Relaxed crystal structures

Ho2Co2SnC (Immm), relaxed in r2SCAN:
{"group": "Immm", "cell": {"a": 4.13, "b": 6.208, "c": 8.312}, "sites": [["Ho", "4i", 0, 0, 0.3063], ["Co", "4g", 0, 0.2232, 0], ["Sn", "2b", 0, 0.5, 0.5], ["C", "2d", 0.5, 0, 0.5]]}

Zr5Sn2C3 (R-3m), relaxed in r2SCAN:
{"group": "R-3m", "cell": {"a": 3.376, "c": 51.941}, "sites": [["Zr", "3a", 0, 0, 0], ["Zr", "6c", 0, 0, 0.1905], ["Zr", "6c", 0, 0, 0.2838], ["Sn", "6c", 0, 0, 0.0961], ["C", "3b", 0, 0, 0.5], ["C", "6c", 0, 0, 0.3603]]}

V4AlSnC2 (P-6m2), relaxed in r2SCAN:
{"group": "P-6m2", "cell": {"a": 2.987, "c": 13.031}, "sites": [["V", "2g", 0, 0, 0.3272], ["V", "2h", "1/3", "2/3", 0.163], ["Al", "1a", 0, 0, 0], ["Sn", "1d", "1/3", "2/3", 0.5], ["C", "2i", "2/3", "1/3", 0.2452]]}
